Relaxed surfaces of TiW7 (Im-3m)

Miller indices refer to the conventional cell with roughly a = 6.3 Å. A slab's termination, or an adsorbate's site, needn't be the most stable one. Unless it was free, the lattice is the bulk crystal's, which may come from another functional.

A (110) slab (3 Ti and 21 W atoms), relaxed in PBEsol with the first 8 atoms held:
24
Lattice="5.4511 0 0 -1.817 5.1394 0 0 0 25.8671" pbc="T T F"
W 0.909 1.285 11.821
W 3.634 1.285 11.821
W 0 3.855 11.821
W 2.726 3.855 11.821
Ti 0 0 14.046
W 2.726 0 14.046
W -0.909 2.57 14.046
W 1.817 2.57 14.046
W 0.903 1.277 7.417
W 3.623 1.293 7.441
W 0.011 3.846 7.441
W 2.731 3.863 7.417
W 0 0 9.582
W 2.726 0 9.581
W -0.909 2.57 9.581
Ti 1.817 2.57 9.597
W 0.906 1.282 16.281
W 3.622 1.294 16.282
W 0.012 3.846 16.282
W 2.728 3.858 16.281
W 0 0 18.422
W 2.726 0 18.428
W -0.909 2.57 18.428
Ti 1.817 2.57 18.503

A (211) slab (4 Ti and 28 W atoms), relaxed in PBEsol with the first 16 atoms held:
32
Lattice="5.4511 0 0 0 8.9016 0 0 0 23.7339" pbc="T T F"
W 1.817 2.225 9.94
W 4.543 2.225 9.94
W 1.817 6.676 9.94
W 4.543 6.676 9.94
W 0 0 11.225
W 2.726 0 11.225
Ti 0 4.451 11.225
W 2.726 4.451 11.225
W 0.909 2.225 12.509
W 3.634 2.225 12.509
W 0.909 6.676 12.509
W 3.634 6.676 12.509
Ti 1.817 0 13.794
W 4.543 0 13.794
W 1.817 4.451 13.794
W 4.543 4.451 13.794
W 5.346 2.226 7.54
W 2.613 2.271 7.535
W 2.613 6.631 7.535
W 5.346 6.675 7.54
W 0.912 0 8.638
Ti 3.623 0 8.626
W 0.868 4.451 8.622
W 3.601 4.451 8.661
W 0.024 2.232 15.073
W 2.748 2.203 15.09
W 0.024 6.67 15.073
W 2.748 6.698 15.09
W 0.981 0 16.204
W 3.758 0 16.198
W 1.011 4.451 16.171
Ti 3.749 4.451 16.274

A (310) slab (6 Ti and 42 W atoms), relaxed in PBEsol with the first 16 atoms held:
48
Lattice="6.2944 0 0 -3.1472 9.9523 0 0 0 25.6876" pbc="T T F"
W 0 1.99 11.351
Ti 3.147 1.99 11.351
W -1.574 6.967 11.351
W 1.574 6.967 11.351
W 1.574 0 12.346
W 4.721 0 12.346
W 0 4.976 12.346
W 3.147 4.976 12.346
W 1.574 2.986 13.341
W 4.721 2.986 13.341
W 0 7.962 13.341
Ti 3.147 7.962 13.341
W 0 0.995 14.337
W 3.147 0.995 14.337
W -1.574 5.971 14.337
W 1.574 5.971 14.337
Ti 3.147 9.905 7.452
W 1.601 4.919 7.56
W 4.693 4.919 7.56
W 0 9.856 7.576
W 3.147 3.027 8.362
W 0 3.05 8.376
W -1.572 7.985 8.368
W 1.572 7.985 8.368
W 1.568 1.005 9.324
W 4.727 1.005 9.324
W 3.147 5.987 9.345
Ti 0 5.986 9.358
W 1.575 3.975 10.366
W 4.719 3.975 10.366
W 0 8.951 10.372
W 3.147 8.961 10.353
Ti 0 3.981 15.317
W 3.147 3.988 15.308
W -1.57 8.972 15.336
W 1.57 8.972 15.336
W 3.147 6.946 16.312
W 0 6.968 16.336
W 1.574 1.987 16.356
W 4.721 1.987 16.356
W -1.564 4.954 17.345
W 1.564 4.954 17.345
W 3.147 9.891 17.304
Ti 0 9.904 17.42
W 0 3.019 18.115
W 3.147 3.117 18.127
W -1.645 7.933 18.13
W 1.645 7.933 18.13

A (431) slab (9 Ti and 63 W atoms), relaxed in PBEsol with the first 32 atoms held:
72
Lattice="5.4511 0 0 1.817 18.5303 0 0 0 25.2327" pbc="T T F"
W 2.726 6.414 10.456
W 5.451 6.414 10.456
Ti 3.634 15.679 10.456
W 6.36 15.679 10.456
W 0.909 3.92 11.073
W 3.634 3.92 11.073
W 1.817 13.185 11.073
W 4.543 13.185 11.073
W 1.817 1.425 11.691
W 4.543 1.425 11.691
W 2.726 10.691 11.691
Ti 5.451 10.691 11.691
W 0.909 8.196 12.308
W 3.634 8.196 12.308
W 1.817 17.461 12.308
W 4.543 17.461 12.308
Ti 1.817 5.702 12.925
W 4.543 5.702 12.925
W 2.726 14.967 12.925
W 5.451 14.967 12.925
W 2.726 3.207 13.542
W 5.451 3.207 13.542
W 3.634 12.472 13.542
W 6.36 12.472 13.542
W 0.909 0.713 14.159
Ti 3.634 0.713 14.159
W 1.817 9.978 14.159
W 4.543 9.978 14.159
W 2.726 7.483 14.777
W 5.451 7.483 14.777
W 3.634 16.749 14.777
W 6.36 16.749 14.777
W 4.467 0.217 7.536
W 1.744 0.261 7.549
W 5.383 9.536 7.555
W 2.66 9.591 7.556
Ti 3.62 7.103 7.999
W 0.904 7.129 8.069
W 1.762 16.365 8.072
W 4.481 16.371 8.06
W 2.703 13.898 8.648
W 1.798 4.651 8.676
W 4.525 4.664 8.661
W 5.43 13.912 8.671
W 2.743 2.173 9.179
Ti 5.461 2.182 9.171
W 3.64 11.442 9.196
W 6.364 11.443 9.17
W 4.551 8.911 9.845
W 2.723 18.181 9.843
W 1.832 8.91 9.85
W 5.447 18.176 9.855
W 0.908 4.982 15.372
W 3.647 4.977 15.382
Ti 1.814 14.247 15.372
W 4.543 14.255 15.38
W 4.528 2.435 16.039
W 1.805 2.462 16.03
W 5.456 11.721 16.024
W 2.719 11.76 16.035
W 0.939 9.246 16.562
W 1.826 18.516 16.567
W 4.547 18.512 16.604
Ti 3.666 9.263 16.652
W 1.837 6.763 17.147
W 4.575 6.772 17.178
W 5.51 16.041 17.158
W 2.774 16.056 17.175
W 2.792 4.348 17.653
Ti 5.514 4.336 17.739
W 3.714 13.62 17.672
W 6.419 13.617 17.673

A (431) slab (9 Ti and 63 W atoms), relaxed in PBEsol with the first 28 atoms held:
72
Lattice="5.4511 0 0 1.817 18.5303 0 0 0 25.8499" pbc="T T F"
W 1.817 4.633 11.073
W 4.543 4.633 11.073
W 2.726 13.898 11.073
W 5.451 13.898 11.073
W 2.726 2.138 11.691
Ti 5.451 2.138 11.691
W 3.634 11.403 11.691
W 6.36 11.403 11.691
W 1.817 8.909 12.308
W 4.543 8.909 12.308
W 2.726 18.174 12.308
W 5.451 18.174 12.308
W 2.726 6.414 12.925
W 5.451 6.414 12.925
Ti 3.634 15.679 12.925
W 6.36 15.679 12.925
W 0.909 3.92 13.542
W 3.634 3.92 13.542
W 1.817 13.185 13.542
W 4.543 13.185 13.542
W 1.817 1.425 14.159
W 4.543 1.425 14.159
W 2.726 10.691 14.159
Ti 5.451 10.691 14.159
W 0.909 8.196 14.777
W 3.634 8.196 14.777
W 1.817 17.461 14.777
W 4.543 17.461 14.777
W 5.375 0.971 7.545
W 2.649 1.018 7.554
Ti 5.438 17.065 7.997
W 2.719 17.086 8.076
W 1.73 7.78 8.178
W 4.473 7.778 8.178
W 2.656 5.336 8.666
W 5.38 5.344 8.689
W 3.632 14.622 8.684
W 6.361 14.636 8.672
W 0.927 2.873 9.163
W 3.654 2.874 9.19
Ti 1.782 12.126 9.206
W 4.513 12.146 9.299
W 1.823 0.353 9.85
W 4.541 0.358 9.839
W 2.732 9.621 9.821
W 5.448 9.655 9.829
W 0.902 7.13 10.467
Ti 3.633 7.135 10.478
W 1.804 16.387 10.461
W 4.535 16.381 10.458
Ti 1.827 5.715 15.377
W 4.553 5.719 15.39
W 2.728 14.962 15.37
W 5.466 14.953 15.385
W 2.74 3.21 16.006
W 5.465 3.21 15.998
W 3.612 12.444 16.029
W 6.335 12.416 16.037
W 1.828 9.954 16.557
W 4.55 9.95 16.594
W 0.891 0.698 16.681
Ti 3.622 0.68 16.687
W 2.737 7.497 17.196
W 5.471 7.48 17.175
W 3.671 16.74 17.162
W 6.413 16.74 17.185
Ti 1.877 14.3 17.735
W 4.607 14.305 17.653
W 0.965 5.034 17.777
W 3.685 5.041 17.768
W 1.921 2.612 18.304
W 4.644 2.65 18.319

A (321) slab (7 Ti and 49 W atoms), relaxed in PBEsol with the first 24 atoms held:
56
Lattice="5.4511 0 0 -1.817 13.5975 0 0 0 25.6746" pbc="T T F"
Ti 1.817 3.885 10.735
W 4.543 3.885 10.735
W 0.909 10.684 10.735
W 3.634 10.684 10.735
W 0 1.457 11.576
W 2.726 1.457 11.576
W -0.909 8.256 11.576
W 1.817 8.256 11.576
W 0 5.827 12.417
W 2.726 5.827 12.417
W -0.909 12.626 12.417
Ti 1.817 12.626 12.417
W 0.909 3.399 13.258
W 3.634 3.399 13.258
W 0 10.198 13.258
W 2.726 10.198 13.258
W 1.817 0.971 14.099
W 4.543 0.971 14.099
W 0.909 7.77 14.099
Ti 3.634 7.77 14.099
W 1.817 5.342 14.94
W 4.543 5.342 14.94
W 0.909 12.141 14.94
W 3.634 12.141 14.94
W 4.451 6.692 7.548
Ti 3.567 13.56 7.491
W 1.727 6.733 7.552
W 0.833 13.556 7.578
W -0.065 4.356 8.284
W 2.657 4.359 8.263
W -0.96 11.184 8.263
W 1.783 11.186 8.291
W 3.663 1.95 9.037
W 0.939 1.983 9.023
Ti 0.016 8.778 8.998
W 2.748 8.763 9.007
W 0.9 6.32 9.892
W 3.624 6.321 9.907
W -0.021 13.124 9.899
W 2.719 13.119 9.911
Ti 0.004 2.903 15.762
W 2.733 2.91 15.773
W -0.904 9.707 15.784
W 1.812 9.712 15.778
W 0.891 0.489 16.64
W 3.628 0.458 16.632
W -0.022 7.258 16.649
W 2.704 7.258 16.676
W 3.705 4.849 17.382
W 0.977 4.859 17.402
W 2.759 11.648 17.387
Ti 0.044 11.683 17.481
W 1.911 2.473 18.114
W 4.615 2.474 18.113
W 0.985 9.23 18.122
W 3.718 9.285 18.121

A (211) slab (4 Ti and 28 W atoms), relaxed in PBEsol:
32
Lattice="5.4511 0 0 0 8.9016 0 0 0 25.0187" pbc="T T F"
W 5.397 2.238 7.608
W 2.678 2.286 7.602
Ti 3.601 8.876 8.634
W 0.879 0.017 8.74
W 0.839 4.45 8.718
W 3.559 4.457 8.739
W 1.865 6.679 9.879
W 4.604 6.66 9.875
W 1.82 2.215 9.987
W 4.536 2.225 9.975
Ti 0.005 4.457 11.226
W 2.727 4.457 11.216
W 0.01 8.886 11.204
W 2.748 8.874 11.213
W 0.895 2.223 12.546
W 3.618 2.214 12.55
W 0.922 6.674 12.473
W 3.65 6.665 12.469
Ti 1.812 0.006 13.793
W 4.541 0.007 13.803
W 1.807 4.436 13.815
W 4.52 4.424 13.806
W 2.733 6.675 15.043
W 5.449 6.666 15.031
W 2.664 2.209 15.144
W 5.403 2.228 15.14
W 0.978 -0.001 16.301
W 3.709 0.006 16.28
W 0.938 4.468 16.278
Ti 3.667 4.425 16.385
W 1.871 6.689 17.41
W 4.59 6.737 17.417

A (411) slab (7 Ti and 49 W atoms), relaxed in PBEsol with the first 24 atoms held:
56
Lattice="8.9016 0 0 -4.4508 9.4416 0 0 0 24.3835" pbc="T T F"
W 2.225 0 10.337
W 6.676 0 10.337
W 0 4.721 10.337
W 4.451 4.721 10.337
W 0 2.098 11.079
Ti 4.451 2.098 11.079
W -2.225 6.819 11.079
W 2.225 6.819 11.079
W 2.225 4.196 11.821
W 6.676 4.196 11.821
W 0 8.917 11.821
W 4.451 8.917 11.821
W 2.225 1.574 12.563
W 6.676 1.574 12.563
Ti 0 6.294 12.563
W 4.451 6.294 12.563
W 0 3.672 13.304
W 4.451 3.672 13.304
W -2.225 8.393 13.304
W 2.225 8.393 13.304
Ti 0 1.049 14.046
W 4.451 1.049 14.046
W -2.225 5.77 14.046
W 2.225 5.77 14.046
W 2.23 0.99 7.545
W 6.672 0.99 7.545
W 4.451 5.79 7.572
W 0 6.04 7.579
Ti 0 3.213 8.103
W 4.451 3.255 8.192
W -2.238 7.903 8.159
W 2.238 7.903 8.159
W 0 0.523 8.813
W 4.451 0.541 8.789
W -2.203 5.284 8.845
W 2.203 5.284 8.845
W 2.231 2.623 9.543
W 6.67 2.623 9.543
Ti 4.451 7.335 9.594
W 0 7.384 9.629
W 2.228 3.143 14.8
W 6.674 3.143 14.8
W 0 7.866 14.832
W 4.451 7.87 14.831
W 2.208 0.513 15.548
W 6.694 0.513 15.548
W 0 5.22 15.538
Ti 4.451 5.218 15.575
W 0 2.591 16.244
W 4.451 2.624 16.179
W -2.209 7.242 16.172
W 2.209 7.242 16.172
W 0 0.032 16.821
W -2.138 4.645 16.833
W 2.138 4.645 16.833
Ti 4.451 0.014 16.915

A (210) slab (8 Ti and 56 W atoms), relaxed in PBEsol with the first 20 atoms held:
64
Lattice="6.2944 0 0 0 14.0747 0 0 0 25.9998" pbc="T T F"
W 1.574 0.704 11.592
W 4.721 0.704 11.592
W 1.574 7.741 11.592
W 4.721 7.741 11.592
W 0 5.63 12.296
W 3.147 5.63 12.296
W 0 12.667 12.296
Ti 3.147 12.667 12.296
W 1.574 3.519 13
W 4.721 3.519 13
W 1.574 10.556 13
W 4.721 10.556 13
W 0 1.407 13.704
W 3.147 1.407 13.704
Ti 0 8.445 13.704
W 3.147 8.445 13.704
W 1.574 6.334 14.407
W 4.721 6.334 14.407
W 1.574 13.371 14.407
W 4.721 13.371 14.407
W 1.648 13.328 7.596
W 4.647 13.328 7.596
Ti 0 11.265 8.079
W 3.147 4.073 8.249
W 3.147 11.276 8.166
W 0 4.153 8.267
W 1.562 2.148 8.757
W 4.732 2.148 8.757
W 1.57 9.18 8.818
W 4.724 9.18 8.818
Ti 3.147 7.078 9.414
W 0 0 9.478
W 3.147 0.02 9.502
W 0 7.111 9.508
W 1.573 4.941 10.162
W 4.722 4.941 10.162
W 1.575 11.948 10.206
W 4.719 11.948 10.206
Ti 0 2.819 10.906
W 3.147 2.806 10.914
W 0 9.849 10.885
W 3.147 9.834 10.89
W 0 4.234 15.109
Ti 3.147 4.235 15.086
W 0 11.26 15.092
W 3.147 11.254 15.111
W 1.574 2.131 15.792
W 4.72 2.131 15.792
W 1.58 9.129 15.853
W 4.714 9.129 15.853
W 0 7.016 16.516
W 3.147 6.986 16.489
Ti 0 14.061 16.519
W 3.147 14.068 16.518
W 1.558 4.909 17.181
W 4.736 4.909 17.181
W 1.57 11.942 17.222
W 4.724 11.942 17.222
W 0 9.985 17.739
W 3.147 2.816 17.85
W 0 2.776 17.863
Ti 3.147 9.915 17.858
W 1.629 0.812 18.426
W 4.666 0.812 18.426

A (210) slab (8 Ti and 56 W atoms), relaxed in PBEsol with the first 24 atoms held:
64
Lattice="6.2944 0 0 0 14.0747 0 0 0 25.2961" pbc="T T F"
W 1.574 6.334 10.889
W 4.721 6.334 10.889
W 1.574 13.371 10.889
W 4.721 13.371 10.889
W 0 4.222 11.592
W 3.147 4.222 11.592
Ti 0 11.26 11.592
W 3.147 11.26 11.592
W 1.574 2.111 12.296
W 4.721 2.111 12.296
W 1.574 9.149 12.296
W 4.721 9.149 12.296
W 0 0 13
W 3.147 0 13
W 0 7.037 13
Ti 3.147 7.037 13
W 1.574 4.926 13.704
W 4.721 4.926 13.704
W 1.574 11.964 13.704
W 4.721 11.964 13.704
Ti 0 2.815 14.407
W 3.147 2.815 14.407
W 0 9.852 14.407
W 3.147 9.852 14.407
Ti 3.147 9.849 7.461
W 0 2.665 7.581
W 3.147 2.782 7.603
W 0 9.727 7.593
W 1.582 0.727 8.119
W 4.713 0.727 8.119
W 1.607 7.796 8.116
W 4.687 7.796 8.116
Ti 0 5.69 8.68
W 3.147 5.702 8.802
W 0 12.721 8.782
W 3.147 12.73 8.825
W 1.574 3.53 9.472
W 4.72 3.53 9.472
W 1.578 10.576 9.462
W 4.717 10.576 9.462
W 0 1.396 10.223
Ti 3.147 1.412 10.214
W 0 8.431 10.211
W 3.147 8.461 10.196
W 1.575 0.722 15.099
W 4.719 0.722 15.099
W 1.571 7.755 15.107
W 4.723 7.755 15.107
W 0 5.617 15.821
W 3.147 5.604 15.779
W 0 12.643 15.813
Ti 3.147 12.66 15.806
W 1.602 10.536 16.531
W 4.693 10.536 16.531
W 1.578 3.49 16.581
W 4.717 3.49 16.581
W 3.147 8.416 17.132
W 3.147 1.339 17.182
W 0 1.386 17.16
Ti 0 8.43 17.243
W 1.67 6.293 17.702
W 4.625 6.293 17.702
W 1.509 13.438 17.729
W 4.785 13.438 17.729

A (510) slab (9 Ti and 63 W atoms), relaxed in PBEsol with the first 32 atoms held:
72
Lattice="6.2944 0 0 -3.1472 16.0477 0 0 0 25.2327" pbc="T T F"
W 1.574 7.407 10.456
W 4.721 7.407 10.456
W 0 15.43 10.456
W 3.147 15.43 10.456
W 0 2.469 11.073
Ti 3.147 2.469 11.073
W -1.574 10.493 11.073
W 1.574 10.493 11.073
W 0 5.555 11.691
W 3.147 5.555 11.691
W -1.574 13.579 11.691
W 1.574 13.579 11.691
W 1.574 0.617 12.308
W 4.721 0.617 12.308
W 0 8.641 12.308
Ti 3.147 8.641 12.308
W 1.574 3.703 12.925
W 4.721 3.703 12.925
W 0 11.727 12.925
W 3.147 11.727 12.925
W 1.574 6.789 13.542
W 4.721 6.789 13.542
W 0 14.813 13.542
Ti 3.147 14.813 13.542
W 0 1.852 14.159
W 3.147 1.852 14.159
W -1.574 9.875 14.159
W 1.574 9.875 14.159
Ti 0 4.938 14.777
W 3.147 4.938 14.777
W -1.574 12.962 14.777
W 1.574 12.962 14.777
Ti 3.147 15.922 7.443
W -1.59 8.134 7.542
W 1.59 8.134 7.542
W 0 15.918 7.554
W -1.809 11.093 8.071
W 1.809 11.093 8.071
W 0 2.954 8.159
W 3.147 3.219 8.163
Ti 0 6.216 8.485
W 3.147 6.253 8.592
W -1.564 14.183 8.582
W 1.564 14.183 8.582
W 1.579 1.217 9.181
W 4.715 1.217 9.181
W 0 9.276 9.209
W 3.147 9.253 9.268
W 1.573 4.342 9.801
W 4.721 4.342 9.801
Ti 0 12.363 9.795
W 3.147 12.369 9.863
W 0 8.026 15.435
W 3.147 7.987 15.352
W -1.574 16.035 15.438
W 1.574 16.035 15.438
W 1.569 3.095 16.044
W 4.725 3.095 16.044
Ti 0 11.099 16.008
W 3.147 11.121 16.001
W 0 14.127 16.625
W 1.56 6.182 16.678
W 4.734 6.182 16.678
W 3.147 14.143 16.675
W 0 1.235 17.052
W -1.801 9.216 17.125
W 1.801 9.216 17.125
Ti 3.147 1.217 17.206
W 0 4.407 17.676
W 3.147 4.425 17.671
W -1.546 12.369 17.675
W 1.546 12.369 17.675
